Relaxed surfaces of Ca7NaCu6O12Cl4 (Amm2)

Miller indices refer to the conventional cell with roughly a = 5.4 Å, b = 5.4 Å, c = 27.5 Å. A slab's termination, or an adsorbate's site, needn't be the most stable one. Unless it was free, the lattice is the bulk crystal's, which may come from another functional.

A (001) slab (7 Ca, 4 Cl, 6 Cu, 1 Na and 12 O atoms), relaxed in r2SCAN+rVV10 with the first 10 atoms held:
30
Lattice="5.3856 0 0 0 5.3853 0 0 0 26.7249" pbc="T T F"
Ca 0 0 11.682
Ca 2.693 2.693 11.798
Cu 2.693 0 13.384
O 1.346 1.345 13.405
O 4.04 1.345 13.405
Cu 0 2.693 13.384
O 1.346 4.04 13.405
O 4.04 4.04 13.405
Ca 0 0 14.926
Ca 2.693 2.693 14.955
Cl 2.693 0 7.525
Cl 0 2.693 7.532
Na 0 0 8.412
Ca 2.693 2.693 8.621
Cu 2.693 0 10.168
Cu 0 2.693 10.166
O 1.377 1.376 10.294
O 4.008 1.376 10.294
O 1.377 4.009 10.294
O 4.008 4.009 10.294
Cu 2.693 0 16.498
Cu 0 2.693 16.498
O 1.347 1.347 16.566
O 4.038 1.347 16.566
O 1.347 4.038 16.566
O 4.038 4.038 16.566
Ca 0 0 18.084
Ca 2.693 2.693 18.096
Cl 2.693 0 19.326
Cl 0 2.693 19.325

A (113) slab (21 Ca, 12 Cl, 18 Cu, 3 Na and 36 O atoms, net moment 0.1 μB), relaxed in r2SCAN+rVV10 with the first 32 atoms held:
90
Lattice="7.6162 0 0 1.9043 14.9168 0 0 0 25.5742" pbc="T T F"
O 3.807 13.489 11.028
O 7.617 13.489 11.029
Cl 5.712 4.63 11.478
Cl 1.904 4.669 11.494
Ca 3.808 0.004 11.622
Cu 3.808 9.8 11.56
Cu 7.616 9.806 11.563
O 1.9 9.86 11.63
O 5.716 9.892 11.553
Ca 1.904 14.894 11.611
O 1.904 1.471 12.226
O 5.711 1.468 12.233
Na 5.712 7.489 12.664
Ca 1.904 7.624 12.719
Ca 3.808 2.946 12.842
Ca 7.616 2.933 12.836
Cu 3.808 12.741 12.779
Cu 7.616 12.74 12.779
O 1.903 12.76 12.786
O 5.712 12.759 12.788
O 7.658 9.148 13.347
O 3.766 9.145 13.354
Ca 5.712 10.44 13.886
Ca 1.904 10.546 13.931
Cu 1.904 0.679 13.963
O 3.812 0.74 13.988
Cu 5.712 0.673 13.96
O 7.612 0.74 13.989
Cl 3.808 5.856 14.048
Cl 7.616 5.864 14.051
O 3.809 12.031 14.546
O 7.615 12.031 14.546
O 5.71 0.087 7.638
Cl 1.907 4.086 7.7
Cl 5.718 6.231 7.911
O 5.71 10.969 7.996
Cu 3.787 11.146 8.039
Cu 7.636 11.179 8.04
O 1.91 11.255 7.971
Ca 4.034 1.397 8.117
Ca 7.39 1.396 8.116
O 1.904 1.116 8.514
O 5.713 3.054 8.696
Cu 7.618 14.165 9.23
Na 1.898 9.135 9.294
Ca 5.718 9.059 9.294
Ca 4.004 4.559 9.363
Ca 7.425 4.557 9.366
O 1.892 14.289 9.37
O 5.721 14.268 9.361
Cu 3.805 14.381 9.358
O 3.84 10.545 9.834
O 7.587 10.54 9.83
Cu 1.903 1.949 10.317
Ca 1.913 11.974 10.313
Ca 5.704 12.027 10.335
Cu 5.713 2.211 10.418
O 3.798 2.298 10.392
O 7.627 2.308 10.398
Cl 3.706 7.291 10.386
Cl 7.714 7.285 10.402
Cl 5.61 3.227 15.047
Cl 1.978 3.2 15.13
O 1.882 8.346 15.105
Cu 7.589 8.317 15.084
O 5.688 8.287 15.203
Cu 3.793 8.553 15.186
Ca 5.704 13.337 15.2
Ca 1.911 13.414 15.22
O 1.9 0.048 15.753
O 5.716 0.064 15.763
Ca 3.806 1.332 16.236
Na 1.74 5.895 16.192
Ca 5.936 5.993 16.152
Cu 3.802 11.066 16.17
O 1.898 11.229 16.199
O 5.722 11.173 16.177
Ca 7.604 1.474 16.321
Cu 7.623 11.265 16.319
O 7.556 7.528 16.787
O 3.783 9.414 16.96
Ca 1.666 9.015 17.379
Ca 5.907 9.108 17.435
Cu 3.8 14.235 17.539
Cu 7.621 14.203 17.536
O 1.905 14.407 17.537
O 5.708 14.352 17.517
Cl 7.422 4.01 17.646
Cl 3.885 6.548 17.829
O 7.634 10.4 17.886

A (111) slab (21 Ca, 12 Cl, 18 Cu, 3 Na and 36 O atoms, net moment 0.9 μB), relaxed in r2SCAN+rVV10 with the first 30 atoms held:
90
Lattice="7.6162 0 0 -1.904 13.9107 0 0 0 25.9185" pbc="T T F"
Cu 1.904 3.849 11.282
O 0.004 3.921 11.292
O 3.804 3.921 11.293
Cu 5.712 3.855 11.283
Cl 5.712 6.529 11.653
Cl 1.904 6.57 11.658
Na 5.712 9.595 12.076
Ca 1.904 9.74 12.096
O 0.041 11.372 12.318
O 3.766 11.371 12.325
Ca 5.712 12.758 12.513
Ca 1.904 12.872 12.529
O 1.903 0.554 12.749
O 5.713 0.554 12.749
Ca 0 2.061 12.957
Ca 3.808 2.089 12.961
O 1.904 3.661 13.175
O 5.711 3.66 13.182
Ca 0 5.231 13.395
Ca 3.808 5.245 13.397
Cl 0 8.373 13.83
Cl 3.808 8.365 13.828
Cu 0 11.03 14.197
Cu 3.808 11.037 14.198
O 1.908 11.117 14.167
O 5.708 11.105 14.249
O -0.001 0.293 14.634
Cu 1.904 0.273 14.632
O 3.808 0.293 14.636
Cu 5.712 0.272 14.632
O -0.008 4.26 7.54
O 3.816 4.253 7.538
Cu 5.711 4.437 7.517
Cu 1.905 4.527 7.507
Cl 1.907 6.969 7.739
Cl 5.711 7.223 7.817
Na 1.903 10.048 8.537
Ca 5.714 10.134 8.617
O -0.096 11.754 8.559
O 3.903 11.757 8.563
Ca 1.903 13.237 8.861
Ca 5.712 13.337 8.879
O 1.908 1 9
O 5.707 1.009 9.002
Ca 3.796 2.625 9.187
Ca 0.011 2.653 9.197
O 1.904 4.177 9.442
O 5.713 4.217 9.426
Ca -0.011 5.814 9.493
Ca 3.818 5.8 9.496
Cl 0.031 8.829 10.114
Cl 3.778 8.832 10.115
Cu -0.006 11.544 10.435
Cu 3.814 11.542 10.436
O 5.71 11.582 10.447
O 1.906 11.597 10.45
O 0 0.757 10.861
Cu 1.905 0.783 10.854
O 3.808 0.761 10.85
Cu 5.711 0.789 10.854
O -0.01 3.424 15.071
Cu 1.902 3.368 15.087
O 3.817 3.424 15.071
Cu 5.712 3.371 15.084
Cl 1.909 6.076 15.341
Cl 5.704 6.106 15.338
Na 1.887 8.937 15.907
Ca 5.717 9.122 15.874
O 3.835 10.818 16.045
O -0.025 10.812 16.063
Ca 1.907 12.165 16.383
Ca 5.709 12.25 16.44
O 1.911 0.051 16.494
O 5.704 0.055 16.495
Ca 3.804 1.543 16.729
Ca 0.004 1.557 16.733
O 1.904 3.313 17.014
O 5.711 3.322 17.001
Ca 0.004 4.807 16.978
Ca 3.802 4.792 16.974
Cl -0.037 7.548 17.738
Cl 3.83 7.651 17.725
Cu 3.761 10.137 17.887
Cu 0.035 10.201 17.89
O 5.711 10.355 17.855
O 1.904 10.485 18.027
Cu 0.01 13.726 18.389
Cu 3.797 13.731 18.389
O 5.711 13.839 18.409
O 1.904 13.888 18.457

A (215) slab (35 Ca, 20 Cl, 30 Cu, 5 Na and 60 O atoms, net moment 3.3 μB), relaxed in r2SCAN+rVV10 with the first 57 atoms held:
150
Lattice="12.0421 0 0 0.0002 15.0378 0 0 0 25.927" pbc="T T F"
Ca 8.43 7.234 10.998
Ca 4.817 3.959 11.115
O 0.612 5.467 11.069
O 6.662 5.49 11.121
Ca 1.204 0.478 11.322
O 3.012 2.14 11.253
O 9.033 2.139 11.252
O 5.416 13.821 11.403
O 11.44 13.823 11.408
Ca 9.634 12.128 11.488
Cu 2.409 5.799 11.625
Cl 6.021 8.747 11.651
Cu 10.838 2.4 11.796
Cl 3.613 11.13 11.924
Cu 7.226 14.123 11.93
Na 0 7.85 12.043
O 4.206 5.981 12.247
O 10.198 5.958 12.194
Ca 8.43 4.336 12.265
Ca 4.817 0.987 12.414
O 0.602 2.622 12.357
O 6.622 2.622 12.356
O 3.012 14.302 12.505
O 9.036 14.304 12.51
Ca 1.205 12.597 12.597
Cu 6.021 6.275 12.731
Cl 9.634 9.221 12.758
Cu 2.409 2.882 12.9
Cl 7.226 11.651 13.011
Cu 10.838 14.612 13.031
Ca 3.613 8.198 13.205
Ca 0 4.923 13.322
O 7.837 6.431 13.276
O 1.845 6.454 13.328
Ca 8.43 1.443 13.529
O 4.216 3.104 13.459
O 10.237 3.104 13.46
O 0.599 14.785 13.61
O 6.623 14.787 13.615
Ca 4.817 13.092 13.695
Cu 9.634 6.764 13.832
Cl 1.205 9.711 13.858
Cu 6.021 3.364 14.003
Cu 2.409 0.05 14.137
Cl 10.838 12.095 14.131
Na 7.226 8.814 14.25
O 5.381 6.923 14.401
Ca 3.613 5.3 14.471
O 11.431 6.946 14.454
Ca 0 1.951 14.621
O 1.806 3.586 14.563
O 7.827 3.587 14.564
O 4.219 0.231 14.717
O 10.237 0.229 14.712
Ca 8.43 13.562 14.804
Cu 1.205 7.239 14.938
Cl 4.817 10.185 14.965
Cl 1.186 9.2 7.446
O 7.043 13.08 7.607
Cu 5.904 11.716 7.651
O 2.07 4.569 7.791
O 7.886 3.933 7.937
Na 9.406 5.817 7.864
O 4.373 0.681 8.048
O 10.446 0.874 8.021
Ca 6.177 2.413 7.98
Cl 4.783 9.977 8.116
Ca 2.604 14.129 8.144
O 0.849 12.352 8.23
Cu 3.711 4.648 8.366
Cl 7.211 7.261 8.448
Ca 11.18 10.772 8.351
Cu 0.059 0.994 8.52
Cu 8.551 12.817 8.568
Ca 1.07 6.314 8.811
Ca 9.639 2.885 8.921
O 5.444 4.302 8.907
O 11.382 4.607 8.953
O 1.848 1.01 9.085
O 7.739 1.148 9.15
Ca 6.033 14.505 9.131
O 10.314 12.709 9.249
O 4.223 12.809 9.247
Cl 10.744 7.843 9.305
Ca 2.453 11.04 9.287
Cu 7.211 4.834 9.374
Cl 8.448 10.329 9.546
Cu 3.648 1.439 9.563
Cu 0.07 13.179 9.697
Ca 1.216 3.405 9.864
Na 4.933 6.923 9.921
Ca 9.631 0.013 10.062
O 8.995 5.046 10.094
O 3.01 5.059 10.055
O 5.403 1.684 10.203
O 11.488 1.704 10.209
O 7.798 13.283 10.326
O 1.823 13.335 10.379
Cu 10.825 5.283 10.546
Cl 2.52 8.267 10.468
Ca 6.031 11.555 10.494
Cu 7.217 1.884 10.737
Cu 3.629 13.605 10.845
Cl 0.07 10.615 10.911
Cu 9.626 3.878 15.103
Cu 6.051 0.533 15.244
Ca 10.909 9.154 15.329
Ca 7.198 5.903 15.427
O 2.994 7.391 15.396
Cl 2.274 12.561 15.384
O 9.129 7.483 15.472
O 5.456 4.105 15.629
O 11.42 4.069 15.64
O 7.888 0.669 15.737
O 1.772 0.619 15.784
Ca 11.969 14.166 15.852
Ca 3.662 2.431 15.964
Cu 4.711 7.581 16.112
Cu 1.205 4.291 16.29
Cu 9.658 1.025 16.384
Cl 6.163 13.007 16.406
O 0.557 7.896 16.528
Cl 8.262 10.375 16.464
Ca 10.885 6.211 16.639
Na 2.276 9.776 16.557
O 6.436 7.871 16.712
Ca 7.233 2.991 16.831
O 3.087 4.739 16.788
O 9.048 4.66 16.794
O 11.496 1.343 16.892
O 5.593 1.144 16.954
Ca 3.744 14.566 17.039
Cu 8.294 8.159 17.092
Cu 4.875 4.876 17.299
Cu 1.234 1.366 17.44
Cl 9.657 13.468 17.388
Ca 5.526 9.894 17.541
Ca 2.205 6.711 17.635
O 3.971 8.293 17.633
Ca 10.747 3.277 17.833
O 0.444 5.024 17.815
Ca 7.45 0.074 17.876
O 2.901 1.383 17.95
O 8.884 1.816 17.92
Cl 11.564 10.315 18.036
O 6.523 4.815 18.088
Cu 8.063 5.765 18.133
O 9.354 7.099 18.342
Cu 10.394 8.597 18.392
Cl 3.825 11.869 18.471

A (213) slab (35 Ca, 20 Cl, 30 Cu, 5 Na and 60 O atoms, net moment 2.5 μB), relaxed in r2SCAN+rVV10 with the first 55 atoms held:
150
Lattice="12.0421 0 0 4.817 14.2455 0 0 0 26.5767" pbc="T T F"
O 5.418 0.427 11.279
O 11.439 0.426 11.278
Ca 1.204 2.134 11.453
Cl 10.838 6.586 11.531
Cu 8.43 11.556 11.473
O 2.972 3.748 11.635
O 9.022 3.762 11.691
Na 4.817 5.64 11.779
Cu 7.226 0.599 11.856
Ca 14.451 9.952 11.893
O 4.214 11.639 12.077
O 10.233 11.638 12.072
Cu 10.838 3.977 12.215
Cl 8.43 8.899 12.169
Ca 6.021 13.325 12.254
O 3.012 0.732 12.443
O 9.033 0.731 12.442
Ca 4.817 2.55 12.589
Cu 12.042 11.855 12.639
Cl 2.409 6.883 12.698
O 12.654 4.047 12.777
O 6.662 4.062 12.833
Cu 10.838 0.905 13.02
Ca 8.43 5.804 12.981
Ca 6.021 10.244 13.062
O 7.828 11.943 13.235
O 13.852 11.944 13.24
Cl 12.042 9.245 13.324
Cu 2.409 4.29 13.378
Ca 9.634 13.659 13.411
O 0.602 1.037 13.609
O 6.622 1.037 13.608
Ca 8.43 2.744 13.783
Cu 15.655 12.167 13.803
Cl 6.021 7.197 13.861
O 4.206 4.373 14.021
O 10.198 4.358 13.965
Na 12.042 6.25 14.109
Cu 2.409 1.21 14.185
Ca 9.634 10.563 14.223
O 5.416 12.249 14.402
O 11.44 12.25 14.407
Cu 6.021 4.588 14.545
Cl 3.613 9.51 14.499
Ca 13.247 13.936 14.584
O 4.216 1.342 14.772
O 10.237 1.342 14.773
Ca 12.042 3.161 14.919
Cl 9.634 7.494 15.028
Cu 7.226 12.466 14.969
O 7.837 4.658 15.107
O 1.845 4.672 15.162
Ca 3.613 6.415 15.311
Cu 6.021 1.516 15.35
Ca 13.247 10.855 15.391
Cl 5.875 7.554 7.416
Ca 16.133 12.239 7.721
O 11.781 14.238 7.786
O 10.637 2.459 7.88
O 5.699 13.757 7.877
Cu 10.604 9.804 8.003
Ca 2.551 1.298 8.103
Cu 8.965 2.895 8.134
Cl 12.056 5.446 8.058
Cl 9.351 8.116 8.079
O 4.277 2.898 8.242
O 11.736 11.148 8.22
Cu 13.417 14.227 8.381
Ca 5.715 4.769 8.482
O 5.568 10.658 8.566
Cu 12.047 3.26 8.651
Ca 3.841 8.801 8.691
Ca 7.286 12.418 8.924
O 7.484 3.398 8.987
O 15.145 13.788 8.956
O 8.945 14.098 8.979
Ca 5.966 1.555 9.09
Cu 13.295 10.958 9.088
Cl 3.437 6.077 9.219
O 1.801 3.004 9.361
Cu 0.055 0.02 9.498
Na 9.712 5.333 9.501
Ca 7.26 9.264 9.54
O 15.124 10.861 9.497
Ca 10.851 12.789 9.533
Cl 13.222 8.409 9.77
O 9.018 10.973 9.758
Cu 3.582 3.363 9.89
O 1.808 0.13 10.188
O 7.903 0.25 10.167
Cl 7.271 6.348 10.337
Cu 4.852 11.178 10.285
Ca 9.746 1.874 10.479
O 11.446 3.468 10.536
O 5.332 3.595 10.49
Cu 3.626 0.283 10.725
Ca 13.223 5.201 10.683
Ca 10.832 9.726 10.837
O 6.644 11.337 10.942
O 12.66 11.359 10.901
Cu 7.204 3.734 10.987
Cl 4.879 8.588 11.116
Ca 14.434 13.021 11.084
O 9.044 12.492 15.624
O 15.04 12.531 15.584
Cu 9.611 4.902 15.674
Cl 7.155 9.809 15.747
Ca 12.036 0.053 15.781
O 1.842 1.639 15.904
O 7.842 1.606 15.911
Ca 3.577 3.338 16.022
Cl 13.244 7.814 16.074
O 11.389 5.028 16.199
Cu 10.861 12.765 16.15
O 5.413 5.035 16.251
Cu 9.644 1.861 16.545
Na 7.333 7.062 16.547
Ca 4.726 11.231 16.519
O 12.722 12.828 16.646
O 6.589 12.801 16.698
Cl 10.967 10.059 16.844
Cu 13.154 5.155 16.886
O 11.505 2.178 17.077
Ca 3.674 0.187 17.247
O 5.441 1.985 17.163
Ca 7.258 3.861 17.269
O 2.89 5.275 17.409
O 9.093 5.401 17.381
Cu 14.459 13.086 17.371
Ca 10.765 7.067 17.457
Cu 1.23 2.069 17.654
Cl 4.787 7.765 17.701
Ca 8.526 11.404 17.764
O 16.277 13.117 17.761
O 10.385 13.086 17.935
Ca 7.352 0.73 18.041
Cu 4.754 5.488 18.013
O 8.908 2.487 18.119
Cl 14.376 10.259 18.066
Ca 10.691 3.957 18.291
O 2.85 1.985 18.455
O 12.334 5.703 18.46
Cu 5.916 13.201 18.477
Cu 4.416 2.878 18.606
Na 14.197 7.146 18.585
Ca 12.196 11.849 18.681
Cl 8.776 8.681 18.777
O 5.614 4.171 18.941
O 13.606 13.477 18.929
O 7.576 13.011 18.993

A (013) slab (21 Ca, 12 Cl, 18 Cu, 3 Na and 36 O atoms, net moment 0.7 μB), relaxed in r2SCAN+rVV10 with the first 35 atoms held:
90
Lattice="5.3856 0 0 0 15.973 0 0 0 28.9577" pbc="T T F"
Ca 2.693 1.358 11.777
O 1.346 3.376 12.156
O 4.04 3.376 12.156
Ca 0 5.543 12.445
Cu 0 0.047 12.546
Cl 0 10.496 12.663
O 1.379 7.445 12.922
O 4.007 7.445 12.922
Ca 2.693 9.534 13.227
Cu 2.693 4.075 13.306
Ca 2.693 14.583 13.388
O 1.349 0.672 13.743
O 4.036 0.672 13.743
Cl 0 13.692 13.911
Cu 0 8.183 14.019
Ca 0 2.745 14.086
O 1.346 4.737 14.477
O 4.04 4.737 14.477
Ca 2.693 6.805 14.827
Cu 2.693 1.414 14.866
Cl 2.693 11.866 14.981
O 1.379 8.779 15.199
O 4.007 8.779 15.199
Na 0 11.021 15.476
Cu 0 5.436 15.629
Ca 0 15.957 15.704
O 1.349 2.031 16.062
O 4.036 2.031 16.062
Cu 2.693 9.539 16.345
Cl 2.693 15.017 16.255
Ca 2.693 4.081 16.423
O 1.346 6.1 16.802
O 4.04 6.1 16.802
Ca 0 8.266 17.091
Cu 0 2.77 17.192
Cl 4.418 11.818 6.677
O 1.193 0.876 7.682
Ca 0.107 2.93 7.961
Cl 0.037 7.854 8.001
Cu 0.086 13.087 8.037
O 1.349 4.721 8.417
O 4.116 4.698 8.419
Ca 2.731 6.613 8.548
Cu 2.571 1.33 8.689
Ca 2.839 11.868 8.901
O 1.393 13.537 9.24
O 4.144 13.705 9.292
Cu 0.029 5.472 9.418
Ca 0.068 15.896 9.434
O 4.117 1.845 9.641
O 1.379 2.048 9.967
Cl 2.714 9.319 10.073
Ca 2.721 4.069 10.18
Cu 2.726 14.548 10.217
O 4.034 6.107 10.548
O 1.396 6.091 10.559
Na 0.016 8.198 10.778
Cu 5.373 2.67 11.009
Ca 0.042 13.246 11.207
O 1.341 15.244 11.37
O 4.008 15.249 11.434
Cu 2.702 6.825 11.716
Cl 2.727 12.225 11.738
Cl 0.076 13.24 17.357
O 4.074 10.213 17.455
O 1.426 10.234 17.621
Ca 2.773 12.214 17.623
Cu 2.695 6.831 17.942
Ca 2.692 1.398 18.072
O 1.378 3.367 18.4
O 4.02 3.359 18.384
Cl 5.351 0.375 18.692
Ca 0.058 5.521 18.769
Cu 5.292 10.782 18.801
O 4.123 7.476 18.974
O 1.446 7.545 19.307
Cu 2.718 4.093 19.512
Ca 2.782 9.483 19.485
O 3.748 11.683 19.628
Na 4.9 13.748 20.059
Cu 5.312 8.21 20.231
O 0.991 10.679 20.309
Ca 0.029 2.937 20.389
O 1.419 4.797 20.546
O 4.051 4.802 20.508
Cu 2.103 12.075 20.534
Cl 2.269 14.217 20.725
Cl 2.717 1.662 20.879
Ca 2.809 6.57 21.022
O 3.942 8.527 21.29
